Relaxed point defects in Sc2Se2S (C2/m)

Each is one defect in a periodic cell, named by the atoms that it adds and removes. Nearby atoms may have rearranged, and its site needn't be the most stable one. Unless it was free, the lattice is the bulk crystal's, which may come from another functional.

One interstitial H atom (HS10Sc20Se20, charge +1), loosely relaxed in r2SCAN:
51
Lattice="8.4559 0 -6.1765 0 -11.4581 0 -7.8549 -5.7291 -6.2158" pbc="T T T"
Sc 0.604 -9.626 -12.379
S 1.625 -11.485 -10.946
Se 1.718 -15.337 -10.801
Se 1.719 -7.624 -10.808
Sc -0.38 -11.481 -9.311
Sc -3.594 -5.754 -9.252
Sc 3.01 -5.754 -9.322
H 0.073 -5.776 -8.726
Se -5.672 -13.36 -7.778
Se 0.845 -13.358 -7.766
Se -5.677 -9.605 -7.772
Se 0.841 -9.608 -7.757
Se -2.39 -15.35 -7.73
Se 4.106 -7.651 -7.746
Se -2.39 -7.621 -7.736
Se 4.099 -3.856 -7.74
S -2.35 -11.483 -7.633
S 4.196 -11.481 -7.596
S -5.594 -5.751 -7.637
S 0.897 -5.761 -7.638
Sc -4.599 -15.306 -6.213
Sc -7.852 -13.342 -6.217
Sc -1.332 -13.333 -6.191
Sc -4.587 -11.481 -6.195
Sc 1.947 -11.481 -6.193
Sc -1.334 -9.636 -6.176
Sc 5.233 -9.62 -6.166
Sc 1.958 -7.777 -6.157
Sc -4.598 -7.656 -6.225
Sc -7.819 -5.752 -6.218
Sc 5.181 -5.751 -6.19
Sc 5.234 -1.887 -6.178
Sc -1.41 -5.756 -6.064
Sc 1.951 -3.726 -6.149
S 2.869 -5.752 -4.878
S -0.293 -11.485 -4.751
S -3.559 -5.753 -4.758
S 6.25 -11.482 -4.71
Se -3.494 -13.362 -4.633
Se -3.499 -9.599 -4.624
Se 3.043 -9.614 -4.597
Se -0.224 -7.654 -4.619
Se 6.285 -7.631 -4.614
Se -0.228 -3.852 -4.613
Se 6.282 -3.872 -4.607
Se 3.047 -1.891 -4.605
Sc -2.283 -11.481 -3.091
Sc 0.962 -5.752 -3.104
Se -1.075 -9.602 -1.555
Se -1.071 -1.908 -1.559
S -1.016 -5.753 -1.436

One interstitial H atom (HS10Sc20Se20, charge -1), loosely relaxed in r2SCAN:
51
Lattice="8.4559 0 -6.1765 0 -11.4581 0 -7.8549 -5.7291 -6.2158" pbc="T T T"
S 1.633 -11.434 -10.963
Se 1.647 -7.6 -10.854
Se 1.696 -15.298 -10.835
Se -1.406 -13.39 -10.746
Sc -0.343 -11.412 -9.283
Sc 2.893 -5.723 -9.29
Se 4.112 -7.642 -8.056
Se -2.425 -15.321 -7.762
Se -5.663 -13.331 -7.797
Se 0.83 -13.345 -7.763
Se -5.711 -9.569 -7.766
Se -2.426 -7.628 -7.763
Se 0.872 -9.562 -7.73
Se 4.116 -3.904 -7.705
S -2.347 -11.447 -7.633
S 4.156 -11.428 -7.591
S 0.949 -5.771 -7.598
S -5.629 -5.731 -7.641
Sc -4.599 -15.327 -6.207
Sc -1.34 -13.323 -6.205
Sc -4.6 -11.45 -6.223
Sc 1.929 -11.479 -6.199
Sc 8.424 -11.441 -6.173
Sc -1.298 -9.584 -6.186
Sc -4.612 -7.585 -6.209
Sc -1.298 -5.75 -6.217
Sc 1.916 -3.857 -6.203
Sc 8.412 -3.882 -6.181
Sc 5.175 -1.87 -6.188
Sc 5.078 -9.428 -6.107
Sc 2.169 -7.59 -6.136
Sc 5.067 -5.944 -6.113
H 4.113 -7.664 -5.626
S 6.176 -11.426 -4.761
S -3.56 -5.715 -4.804
S -0.329 -11.47 -4.75
Se -3.495 -9.58 -4.661
Se -0.168 -7.615 -4.665
S 2.924 -5.602 -4.672
Se -3.516 -13.327 -4.646
Se 6.248 -3.91 -4.643
Se -0.265 -3.849 -4.637
Se 3.019 -1.902 -4.623
Se 2.903 -9.687 -4.524
Sc -2.326 -11.438 -3.082
Sc 0.911 -5.731 -3.082
Sc 4.236 -0.023 -3.095
Se -1.118 -1.87 -1.572
Se -1.159 -9.553 -1.528
S -1.055 -5.755 -1.431
Sc 0.024 -7.589 -0.025

One interstitial H atom (HS10Sc20Se20, atomic moments summing to 0.6 μB), relaxed in r2SCAN:
51
Lattice="8.4559 0 -6.1765 0 -11.4581 0 -7.8549 -5.7291 -6.2158" pbc="T T T"
Sc 0.614 -9.587 -12.367
S 1.621 -11.461 -10.942
Se 1.665 -15.281 -10.812
Se -1.561 -9.57 -10.792
Se 1.682 -7.604 -10.8
Sc -0.361 -11.481 -9.272
Sc -3.637 -5.744 -9.273
Sc 2.834 -5.661 -9.309
Se 4.14 -7.691 -7.893
Se 0.837 -13.354 -7.751
Se -5.679 -13.342 -7.765
Se -5.677 -9.579 -7.751
Se -2.436 -15.312 -7.749
Se 0.83 -9.593 -7.734
Se -2.431 -7.618 -7.736
Se 4.095 -3.852 -7.736
S -2.357 -11.466 -7.615
S 4.173 -11.47 -7.591
S -5.619 -5.732 -7.62
S 0.887 -5.743 -7.611
H 3.995 -7.442 -6.341
Sc -4.597 -15.314 -6.181
Sc -1.332 -13.338 -6.188
Sc -4.602 -11.465 -6.185
Sc 1.926 -11.477 -6.162
Sc -1.346 -9.605 -6.172
Sc -4.592 -7.595 -6.174
Sc 1.836 -7.616 -6.176
Sc -7.839 -5.739 -6.217
Sc -1.348 -5.727 -6.172
Sc 5.26 -5.657 -6.168
Sc 1.924 -3.879 -6.165
Sc 5.193 -1.885 -6.177
Sc 5.236 -9.684 -6.099
S 2.959 -5.753 -4.771
S -0.312 -11.467 -4.739
S 6.234 -11.508 -4.704
S -3.582 -5.722 -4.737
Se -3.503 -13.343 -4.621
Se -3.509 -9.58 -4.598
Se 3.022 -9.588 -4.612
Se -0.26 -7.615 -4.595
Se 6.278 -7.608 -4.629
Se -0.243 -3.852 -4.612
Se 3.027 -1.898 -4.607
Sc -2.294 -11.481 -3.079
Sc 0.986 -5.729 -3.083
Se -1.087 -1.894 -1.555
Se -1.101 -9.587 -1.539
S -1.024 -5.707 -1.433
Sc -0.005 -7.588 -0.012

One interstitial H atom (HS10Sc20Se20, charge +1), loosely relaxed in HSE06:
51
Lattice="8.4559 0 -6.1765 0 -11.4581 0 -7.8549 -5.7291 -6.2158" pbc="T T T"
Sc 0.605 -9.628 -12.378
S 1.616 -11.485 -10.946
Se 1.719 -15.342 -10.804
Se 1.722 -7.618 -10.811
Sc -0.38 -11.483 -9.309
Sc -3.594 -5.752 -9.253
Sc 3.014 -5.754 -9.323
H 0.102 -5.763 -8.743
Se -5.676 -13.36 -7.774
Se 0.841 -13.358 -7.762
Se -5.68 -9.61 -7.768
Se 0.837 -9.614 -7.755
Se -2.39 -15.354 -7.726
Se 4.1 -7.651 -7.744
Se -2.39 -7.617 -7.733
Se 4.093 -3.86 -7.737
S -2.346 -11.478 -7.632
S 4.2 -11.48 -7.594
S -5.586 -5.751 -7.634
S 0.904 -5.755 -7.641
Sc -4.594 -15.316 -6.21
Sc -1.336 -13.325 -6.191
Sc -4.589 -11.483 -6.193
Sc 1.945 -11.484 -6.192
Sc -1.333 -9.639 -6.176
Sc 5.234 -9.627 -6.163
Sc 1.954 -7.781 -6.161
Sc -4.597 -7.65 -6.225
Sc -7.821 -5.753 -6.22
Sc 5.183 -5.753 -6.19
Sc 5.231 -1.88 -6.177
Sc -1.411 -5.755 -6.062
Sc 1.952 -3.725 -6.146
S 2.855 -5.756 -4.89
S -0.301 -11.485 -4.752
S -3.564 -5.757 -4.761
S 6.244 -11.484 -4.708
Se -3.494 -13.36 -4.634
Se -3.497 -9.601 -4.626
Se 3.044 -9.618 -4.599
Se -0.22 -7.65 -4.623
Se 6.286 -7.627 -4.617
Se -0.226 -3.853 -4.615
Se 6.283 -3.876 -4.61
Se 3.049 -1.886 -4.605
Sc -2.286 -11.483 -3.091
Sc 0.966 -5.754 -3.099
Se -1.078 -9.605 -1.551
Se -1.076 -1.907 -1.558
S -1.01 -5.75 -1.434
Sc 0.002 -7.607 -0.001

One interstitial H atom (HS10Sc20Se20, atomic moments summing to 0.6 μB), relaxed in HSE06:
51
Lattice="8.4559 0 -6.1765 0 -11.4581 0 -7.8549 -5.7291 -6.2158" pbc="T T T"
Sc 0.613 -9.595 -12.367
S 1.613 -11.462 -10.94
Se 1.664 -15.284 -10.814
Se -1.557 -9.573 -10.793
Se 1.68 -7.601 -10.804
Sc -0.364 -11.483 -9.271
Sc -3.638 -5.744 -9.275
Sc 2.838 -5.666 -9.306
Se 4.136 -7.678 -7.892
Se -5.679 -13.338 -7.762
Se -2.443 -15.314 -7.744
Se 0.837 -13.35 -7.749
Se -5.68 -9.583 -7.747
Se 0.827 -9.601 -7.73
Se -2.436 -7.615 -7.733
Se 4.092 -3.85 -7.733
S -2.353 -11.466 -7.612
S 4.179 -11.469 -7.586
S -5.612 -5.733 -7.618
S 0.889 -5.74 -7.613
H 4.012 -7.454 -6.333
Sc -4.6 -15.323 -6.177
Sc -1.33 -13.332 -6.189
Sc -4.603 -11.464 -6.184
Sc 1.925 -11.478 -6.161
Sc -1.344 -9.609 -6.174
Sc -4.596 -7.589 -6.17
Sc 1.841 -7.607 -6.184
Sc -7.838 -5.74 -6.215
Sc -1.348 -5.726 -6.174
Sc 5.254 -5.659 -6.171
Sc 1.923 -3.887 -6.168
Sc 5.194 -1.881 -6.175
Sc 5.241 -9.685 -6.103
S 2.953 -5.754 -4.774
S -0.321 -11.466 -4.74
S 6.228 -11.509 -4.703
S -3.586 -5.722 -4.74
Se -3.498 -13.338 -4.628
Se -3.505 -9.584 -4.598
Se 3.029 -9.584 -4.619
Se -0.259 -7.61 -4.602
Se 6.276 -7.603 -4.635
Se -0.243 -3.856 -4.614
Se 3.03 -1.896 -4.611
Sc -2.296 -11.481 -3.076
Sc 0.984 -5.731 -3.086
Se -1.089 -1.893 -1.551
Se -1.1 -9.591 -1.536
S -1.017 -5.706 -1.431
Sc -0.005 -7.581 -0.01

One interstitial H atom (HS10Sc20Se20, charge -1), relaxed in HSE06:
51
Lattice="8.4559 0 -6.1765 0 -11.4581 0 -7.8549 -5.7291 -6.2158" pbc="T T T"
S 1.63 -11.439 -10.97
Se 1.65 -7.589 -10.858
Se 1.7 -15.298 -10.843
Se -1.407 -13.388 -10.753
Sc -0.341 -11.414 -9.291
Sc 2.894 -5.719 -9.286
Se 4.111 -7.64 -8.044
Se -2.426 -15.323 -7.763
Se -5.662 -13.334 -7.791
Se 0.825 -13.348 -7.761
Se -5.715 -9.572 -7.766
Se -2.433 -7.629 -7.759
Se 0.866 -9.577 -7.73
Se 4.119 -3.911 -7.697
S -2.337 -11.443 -7.634
S 4.159 -11.419 -7.583
S 0.953 -5.767 -7.596
S -5.624 -5.732 -7.642
Sc -4.591 -15.34 -6.207
Sc -1.343 -13.316 -6.207
Sc 1.926 -11.485 -6.197
Sc -4.597 -11.444 -6.225
Sc 8.419 -11.436 -6.172
Sc -1.297 -9.59 -6.183
Sc -4.616 -7.58 -6.209
Sc -1.3 -5.751 -6.221
Sc 1.923 -3.867 -6.203
Sc 8.417 -3.883 -6.178
Sc 5.171 -1.862 -6.187
Sc 5.083 -9.43 -6.103
Sc 2.164 -7.585 -6.142
Sc 5.071 -5.945 -6.114
H 4.11 -7.656 -5.589
S 6.168 -11.428 -4.761
S -3.565 -5.724 -4.802
Se -3.513 -13.32 -4.656
S -0.34 -11.475 -4.747
Se -3.493 -9.574 -4.658
Se -0.165 -7.609 -4.674
S 2.924 -5.612 -4.679
Se -0.265 -3.851 -4.647
Se 6.249 -3.914 -4.649
Se 3.02 -1.902 -4.627
Se 2.906 -9.683 -4.537
Sc -2.331 -11.436 -3.076
Sc 0.915 -5.733 -3.089
Sc 4.233 -0.026 -3.097
Se -1.121 -1.866 -1.566
Se -1.165 -9.554 -1.525
S -1.039 -5.751 -1.432
Sc 0.021 -7.585 -0.026

One interstitial Zn atom (S20Sc40Se40Zn, charge +2), relaxed in r2SCAN:
101
Lattice="4.5927 -11.4581 6.208 4.5927 11.4581 6.208 -11.7181 -5.7291 6.1687" pbc="T T T"
Se 1.089 -1.883 1.568
Se 1.089 1.876 1.574
Zn 2.293 -4.611 3.108
Sc 2.291 0.008 3.111
Se 0.314 -3.853 4.578
Se -6.289 -3.85 4.615
Se -3.011 -1.889 4.621
Se 0.243 3.844 4.634
S -2.973 -5.725 4.767
S 0.31 -0.007 4.761
Sc 1.321 -9.6 6.202
Sc 4.602 -7.659 6.238
Sc -1.934 -7.606 6.208
Sc -5.22 -5.73 6.198
Sc -8.445 -3.869 6.175
Sc -1.967 -3.843 6.197
Sc -5.195 -1.861 6.178
Sc 1.361 -1.826 6.234
Sc -1.94 -0.001 6.194
Sc 1.316 1.861 6.189
Sc -1.935 3.864 6.193
Sc 1.325 5.728 6.197
Sc 1.275 -5.755 6.304
Sc 4.62 -3.82 6.25
S 2.36 -11.458 7.636
S -7.443 -5.732 7.621
S -0.922 -5.709 7.633
S 5.597 -5.742 7.615
S -4.166 -0.005 7.624
S 2.375 0.017 7.649
S -0.9 5.728 7.633
Se -7.362 -1.889 7.744
Se -0.827 -1.896 7.748
S 5.636 5.754 7.669
Se -7.444 -9.585 7.8
Se -0.842 -9.575 7.762
Se -4.115 -7.615 7.761
Se 2.429 -7.623 7.778
Se -4.095 -3.85 7.751
Se 2.425 -3.848 7.771
Se 5.689 -1.872 7.785
Se -0.834 1.875 7.758
Se 5.688 1.89 7.781
Se -4.101 3.847 7.753
Se 2.427 3.83 7.762
Se 2.424 7.606 7.763
Sc -6.05 -11.499 9.278
Sc 0.366 -11.457 9.296
Sc -2.909 -5.73 9.316
Sc 3.632 -5.728 9.321
Sc -6.16 0.001 9.263
Sc 0.379 0.001 9.288
Sc -2.895 5.733 9.271
Sc 3.517 5.685 9.306
Se -4.957 -13.351 10.825
Se -4.955 -9.579 10.822
Se 1.573 -9.58 10.83
Se -8.205 -7.608 10.81
Se -1.69 -7.609 10.823
Se -8.21 -3.849 10.801
Se -1.69 -3.844 10.824
Se 4.839 -3.848 10.838
Se -4.959 -1.893 10.811
Se 1.576 -1.874 10.83
Se -4.956 1.884 10.809
Se 1.559 1.891 10.837
Se -1.699 3.836 10.841
S -1.626 -11.462 10.95
S -8.17 -11.432 10.92
Se 4.826 3.868 10.854
S -4.905 5.744 10.933
S -4.89 -5.729 10.951
S 1.639 -5.731 10.958
S -8.125 -0.017 10.968
S -1.612 0.018 10.955
S 4.901 0.003 10.956
Sc -7.131 -1.931 12.35
Sc -3.808 -0.026 12.283
Sc -7.151 1.906 12.333
Sc -3.891 3.904 12.343
Sc -3.852 -11.458 12.387
Sc -0.593 -9.597 12.39
Sc -3.846 -7.589 12.393
Sc -7.106 -5.718 12.383
Sc -0.589 -5.731 12.389
Sc -3.85 -3.87 12.392
Sc 2.665 -3.867 12.397
Sc -0.585 -1.881 12.387
Sc 5.913 -1.859 12.411
Sc 2.688 -0.002 12.389
Sc 9.168 0.01 12.41
Sc -0.576 1.887 12.391
S -2.827 -5.726 13.83
S 0.44 0.01 13.822
Se -2.766 -1.86 13.941
Se -2.771 -9.578 13.951
Se 0.494 -3.845 13.958
Se 3.75 -1.882 13.969
Sc -4.82 -5.715 15.474
Se -3.628 -7.598 17.01
Se -3.63 -3.836 17.011

One interstitial Ag atom (AgS10Sc20Se20, charge +1), loosely relaxed in r2SCAN:
51
Lattice="8.4559 0 -6.1765 0 -11.4581 0 -7.8549 -5.7291 -6.2158" pbc="T T T"
S 1.573 -11.49 -11.033
Se 1.683 -15.294 -10.829
Se -1.55 -9.584 -10.817
Se 1.691 -7.608 -10.843
Sc -0.39 -11.481 -9.296
Ag 2.882 -10.303 -9.281
Sc 2.9 -5.706 -9.296
Se -2.424 -15.297 -7.768
Se 0.856 -13.314 -7.767
Se -5.682 -9.564 -7.783
Se -2.419 -7.603 -7.774
Se 0.805 -9.541 -7.737
Se 4.107 -7.605 -7.744
S -5.624 -5.71 -7.659
Se 4.108 -3.835 -7.742
S -2.351 -11.446 -7.638
S 0.916 -5.716 -7.632
S 4.221 -11.497 -7.549
Sc -4.581 -11.464 -6.269
Sc -4.597 -15.311 -6.211
Sc -1.326 -13.335 -6.212
Sc 8.445 -11.45 -6.173
Sc -1.332 -9.57 -6.193
Sc -4.6 -7.549 -6.248
Sc 1.943 -7.544 -6.165
Sc -1.327 -5.718 -6.205
Sc 5.208 -5.72 -6.189
Sc 1.93 -3.856 -6.183
Sc 1.923 -11.462 -6.142
Sc 5.212 -9.575 -6.133
Sc 5.224 -1.921 -6.132
S -0.312 -11.447 -4.764
S -3.574 -5.714 -4.778
Se -3.507 -13.31 -4.65
S 6.231 -11.463 -4.729
Se -3.472 -9.549 -4.658
S 2.968 -5.705 -4.743
Se 3.021 -9.563 -4.62
Se -0.239 -7.603 -4.635
Se 6.291 -7.613 -4.626
Se -0.243 -3.836 -4.629
Se 3.025 -1.885 -4.612
Sc -2.266 -11.481 -3.105
Sc 4.232 -11.448 -3.092
Sc 0.962 -5.716 -3.102
Se -1.105 -9.583 -1.579
Se 2.174 -7.615 -1.592
Se -1.088 -1.884 -1.575
S -1.033 -5.739 -1.461
Sc -0.015 -7.646 -0.068
Sc -0.018 -3.846 -0.054

One interstitial O atom (OS10Sc20Se20, charge -2), relaxed in r2SCAN:
51
Lattice="8.4559 0 -6.1765 0 -11.4581 0 -7.8549 -5.7291 -6.2158" pbc="T T T"
Se -1.496 -9.592 -10.857
Se 1.691 -15.245 -10.824
S 1.537 -11.7 -10.845
Se 1.436 -7.348 -10.658
Sc -0.424 -11.49 -9.314
Sc -3.662 -5.765 -9.27
Sc 2.871 -5.67 -9.303
Se -2.461 -15.328 -7.767
Se 0.818 -13.384 -7.765
Se 0.894 -9.608 -7.814
Se 4.103 -7.589 -7.802
Se -5.649 -13.278 -7.72
Se -2.505 -7.647 -7.72
Se 4.094 -3.815 -7.735
S 4.202 -11.5 -7.64
S -2.374 -11.446 -7.633
S -5.637 -5.758 -7.598
S 0.879 -5.71 -7.606
Sc -4.621 -15.302 -6.198
Sc -1.356 -13.331 -6.226
Sc 1.945 -11.491 -6.246
Sc -1.254 -9.642 -6.233
Sc 5.163 -9.598 -6.207
Sc 1.94 -7.596 -6.24
Sc -1.373 -5.767 -6.184
Sc 5.222 -5.715 -6.222
Sc 1.916 -3.882 -6.162
Sc 5.247 -1.881 -6.178
Sc -4.699 -11.16 -6.119
Sc -7.561 -9.605 -6.136
Sc -4.734 -7.757 -6.069
O -5.629 -9.46 -5.572
S -0.23 -11.529 -4.793
S 2.977 -5.775 -4.818
S -3.615 -5.739 -4.757
Se -3.525 -13.269 -4.681
S 6.159 -11.42 -4.74
Se -0.201 -7.628 -4.682
Se -0.304 -3.868 -4.67
Se 3.047 -1.877 -4.662
Se 2.991 -9.606 -4.647
Se 6.221 -7.628 -4.65
Se -3.121 -9.524 -4.49
Sc -2.217 -11.53 -3.121
Sc 0.976 -5.76 -3.089
Se 2.165 -3.844 -2.01
Se -1.11 -9.559 -1.564
Se -1.035 -1.892 -1.52
S -0.985 -5.697 -1.407
Sc -0.001 -11.399 -0.004
Sc -0.02 -7.611 -0.035

One interstitial O atom (OS10Sc20Se20), relaxed in r2SCAN:
51
Lattice="8.4559 0 -6.1765 0 -11.4581 0 -7.8549 -5.7291 -6.2158" pbc="T T T"
Sc 0.749 -5.928 -12.145
S 1.631 -11.514 -11.008
O 2.357 -6.849 -10.964
Se 1.743 -15.246 -10.787
Se -1.501 -9.522 -10.746
Se 0.609 -8.126 -10.586
Sc 2.976 -5.713 -9.4
Sc -0.275 -11.532 -9.255
Sc -3.601 -5.74 -9.266
Se -2.371 -15.287 -7.763
Se -5.617 -13.334 -7.787
Se 4.146 -7.64 -7.805
Se 0.913 -13.355 -7.742
Se 0.891 -9.636 -7.67
Se -5.645 -9.535 -7.726
Se -2.402 -7.602 -7.715
S 0.993 -5.745 -7.667
Se 4.198 -3.831 -7.722
S -2.299 -11.464 -7.629
S 4.193 -11.446 -7.615
S -5.567 -5.726 -7.613
Sc 5.218 -5.798 -6.268
Sc -4.541 -15.285 -6.203
Sc -1.276 -13.318 -6.181
Sc -4.579 -11.443 -6.187
Sc -1.317 -9.592 -6.179
Sc 5.242 -9.605 -6.172
Sc 1.997 -7.612 -6.221
Sc -1.241 -5.714 -6.233
Sc 2.014 -3.876 -6.208
Sc 5.231 -1.809 -6.205
Sc 1.975 -11.479 -6.114
Sc -4.566 -7.451 -6.033
S 3.054 -5.731 -4.763
S -0.273 -11.456 -4.731
S 6.207 -11.408 -4.71
S -3.387 -5.609 -4.735
Se -3.452 -13.319 -4.646
Se -3.492 -9.557 -4.607
Se 3.06 -9.566 -4.608
Se -0.16 -7.605 -4.645
Se 6.321 -7.588 -4.63
Se -0.139 -3.851 -4.636
Se 3.084 -1.913 -4.603
Sc -2.242 -11.445 -3.069
Sc 1.061 -5.748 -3.144
Se -1.046 -1.869 -1.575
Se -0.994 -9.7 -1.468
S -1.041 -5.861 -1.536
Sc -0.026 -4.025 -0.211
Sc 0.036 -7.671 -0.04

One interstitial O atom (OS10Sc20Se20, charge -1, atomic moments summing to 0.7 μB), relaxed in r2SCAN:
51
Lattice="8.4559 0 -6.1765 0 -11.4581 0 -7.8549 -5.7291 -6.2158" pbc="T T T"
Sc 0.602 -13.333 -12.377
Sc 0.6 -17.158 -12.342
S 1.575 -11.59 -10.855
Se 1.699 -15.269 -10.789
Se -1.5 -9.581 -10.844
Se 1.557 -7.459 -10.666
Sc -0.397 -11.469 -9.302
Sc -3.652 -5.742 -9.267
Sc 2.893 -5.698 -9.269
Se -2.456 -15.317 -7.754
Se 0.857 -9.597 -7.764
Se 4.116 -7.605 -7.758
Se 0.821 -13.366 -7.743
Se -5.661 -13.283 -7.725
Se -2.498 -7.641 -7.723
Se 4.102 -3.826 -7.715
S 4.195 -11.484 -7.606
S -2.381 -11.44 -7.623
S -5.628 -5.751 -7.582
S 0.881 -5.723 -7.603
Sc -4.608 -15.3 -6.171
Sc -1.354 -13.329 -6.208
Sc 1.933 -11.476 -6.209
Sc -4.631 -11.254 -6.189
Sc -7.654 -9.602 -6.204
Sc -1.3 -9.629 -6.187
Sc 5.18 -9.598 -6.169
Sc 1.936 -7.608 -6.227
Sc -1.363 -5.758 -6.191
Sc 5.21 -5.722 -6.185
Sc 1.914 -3.885 -6.165
Sc 5.239 -1.881 -6.167
O -5.622 -9.483 -6.093
Sc -4.679 -7.669 -6.096
S -0.267 -11.505 -4.764
S 2.962 -5.78 -4.795
Se -3.523 -13.282 -4.659
S 6.186 -11.44 -4.713
Se -0.231 -7.648 -4.667
S -3.588 -5.722 -4.733
Se -0.305 -3.871 -4.66
Se 2.998 -9.593 -4.62
Se 6.254 -7.616 -4.614
Se 3.042 -1.879 -4.648
Se -3.277 -9.545 -4.492
Sc -2.253 -11.501 -3.092
Sc 0.933 -5.81 -3.125
Se 2.163 -3.781 -2.192
Se -1.094 -9.573 -1.521
Se -1.041 -1.885 -1.518
S -0.984 -5.712 -1.401

One interstitial Ni atom (NiS10Sc20Se20, charge +2, atomic moments summing to 1.8 μB), loosely relaxed in r2SCAN:
51
Lattice="8.4559 0 -6.1765 0 -11.4581 0 -7.8549 -5.7291 -6.2158" pbc="T T T"
Se 1.681 -15.322 -10.823
S 1.712 -11.334 -10.846
Se 1.74 -7.688 -10.8
Sc -0.415 -11.501 -9.302
Ni 2.904 -9.793 -9.318
Sc 2.898 -5.701 -9.309
Se -2.425 -15.313 -7.785
Se -5.679 -13.349 -7.785
Se 0.845 -13.334 -7.791
S 4.09 -11.345 -7.77
Se -5.678 -9.577 -7.797
Se 0.865 -9.578 -7.814
Se 4.064 -7.692 -7.833
Se -2.411 -7.625 -7.802
Se 4.12 -3.867 -7.788
S -5.626 -5.736 -7.666
S 0.913 -5.74 -7.651
S -2.349 -11.425 -7.639
Sc -4.568 -11.482 -6.28
Sc -4.582 -7.564 -6.276
Sc -4.587 -15.336 -6.214
Sc -1.319 -13.342 -6.229
Sc 1.915 -11.486 -6.17
Sc 5.192 -9.587 -6.18
Sc -1.325 -9.55 -6.22
Sc 1.934 -7.563 -6.177
Sc -1.328 -5.73 -6.22
Sc 5.223 -5.733 -6.217
Sc 1.932 -3.878 -6.218
Sc 5.185 -1.931 -6.218
S 6.191 -11.499 -4.818
S -0.306 -11.422 -4.803
S -3.569 -5.74 -4.79
S 2.974 -5.736 -4.779
Se -3.489 -13.327 -4.667
Se -0.23 -3.854 -4.651
Se 6.279 -3.861 -4.655
Se 3.032 -1.89 -4.667
Se -3.511 -9.575 -4.626
Se 3.021 -9.58 -4.642
Se -0.238 -7.625 -4.649
Se 6.302 -7.613 -4.648
Sc -2.238 -11.5 -3.138
Sc 4.225 -11.453 -3.12
Sc 0.98 -5.723 -3.11
Se -1.081 -9.586 -1.567
Se -1.093 -1.883 -1.586
S -0.986 -5.77 -1.41
Sc -0.017 -11.457 -0.016
Sc 0.026 -7.661 -0.021
Sc 0.006 -3.855 -0.04

One interstitial Ni atom (NiS10Sc20Se20, charge +4), loosely relaxed in r2SCAN:
51
Lattice="8.4559 0 -6.1765 0 -11.4581 0 -7.8549 -5.7291 -6.2158" pbc="T T T"
Se 1.659 -15.357 -10.81
S 1.764 -11.275 -10.787
Se 1.81 -7.788 -10.708
Ni 2.86 -9.723 -9.387
Sc -0.401 -11.518 -9.284
Sc 2.92 -5.679 -9.259
Se -2.431 -15.313 -7.771
Se -5.697 -13.359 -7.754
Se 0.843 -13.337 -7.776
S 4.007 -11.244 -7.84
Se -5.674 -9.574 -7.785
Se 0.904 -9.556 -7.821
Se 4.065 -7.677 -7.783
Se -2.393 -7.637 -7.792
Se 4.126 -3.854 -7.755
S -2.344 -11.423 -7.629
S -5.649 -5.746 -7.633
S 0.921 -5.747 -7.632
Sc -4.559 -11.489 -6.281
Sc -4.563 -7.564 -6.262
Sc -4.585 -15.349 -6.192
Sc -1.328 -13.349 -6.208
Sc 1.91 -11.477 -6.158
Sc 8.417 -11.459 -6.202
Sc -1.314 -9.554 -6.231
Sc 5.164 -9.574 -6.167
Sc -1.327 -5.719 -6.205
Sc 5.226 -5.73 -6.176
Sc 1.924 -3.875 -6.189
Sc 1.93 -7.55 -6.131
Sc 5.211 -1.977 -6.144
S 6.176 -11.5 -4.814
S -0.33 -11.412 -4.788
S -3.564 -5.75 -4.763
S 2.978 -5.729 -4.742
Se 3.024 -1.879 -4.655
Se -3.509 -13.328 -4.644
Se -3.562 -9.557 -4.575
Se 3.011 -9.574 -4.608
Se -0.27 -7.644 -4.627
Se 6.301 -7.622 -4.613
Se -0.238 -3.852 -4.616
Se 6.296 -3.861 -4.611
Sc -2.272 -11.518 -3.131
Sc 4.22 -11.449 -3.094
Sc 0.972 -5.725 -3.101
Se -1.094 -9.597 -1.564
Se -1.103 -1.891 -1.569
S -0.982 -5.782 -1.379
Sc -0.004 -7.703 -0.031
Sc 0.011 -3.869 -0.036

One interstitial Ni atom (NiS10Sc20Se20, charge +1, atomic moments summing to 0.9 μB), loosely relaxed in r2SCAN:
51
Lattice="8.4559 0 -6.1765 0 -11.4581 0 -7.8549 -5.7291 -6.2158" pbc="T T T"
S 1.613 -11.458 -10.961
Se 1.67 -15.354 -10.812
Se 1.679 -7.566 -10.829
Ni 0.418 -5.742 -9.9
Sc -0.363 -11.459 -9.289
Sc -3.617 -5.723 -9.294
Sc 3.055 -5.727 -9.248
Se -2.424 -15.299 -7.765
Se -5.698 -13.351 -7.772
Se 0.839 -13.338 -7.758
Se -5.701 -9.569 -7.766
Se 0.838 -9.58 -7.754
Se -2.418 -7.615 -7.777
Se 4.123 -7.616 -7.736
S -5.587 -5.729 -7.675
S 0.895 -5.731 -7.666
Se 4.119 -3.842 -7.726
S -2.358 -11.459 -7.642
S 4.188 -11.459 -7.584
Sc -4.573 -15.313 -6.209
Sc -1.335 -13.313 -6.199
Sc -4.606 -11.459 -6.22
Sc 1.94 -11.459 -6.18
Sc -1.339 -9.601 -6.191
Sc 5.2 -9.57 -6.171
Sc -4.567 -7.606 -6.224
Sc 1.936 -7.637 -6.196
Sc -1.342 -5.73 -6.191
Sc 8.426 -3.893 -6.194
Sc 1.929 -3.819 -6.179
Sc 5.204 -1.884 -6.18
Sc 5.183 -5.727 -6.138
S -0.321 -11.457 -4.755
S -3.533 -5.731 -4.787
S 2.928 -5.728 -4.778
S 6.254 -11.448 -4.719
Se -3.525 -13.345 -4.645
Se -3.526 -9.572 -4.64
Se 3.026 -9.581 -4.611
Se -0.235 -7.611 -4.646
Se 6.29 -7.619 -4.605
Se -0.237 -3.846 -4.636
Se 6.289 -3.836 -4.596
Se 3.038 -1.877 -4.617
Sc -2.328 -11.457 -3.122
Sc 0.958 -5.732 -3.114
Se -1.118 -9.551 -1.598
Se -1.115 -1.907 -1.607
S -1.047 -5.73 -1.451
Sc 0.053 -11.462 -0.212
Sc -0.028 -7.567 -0.028
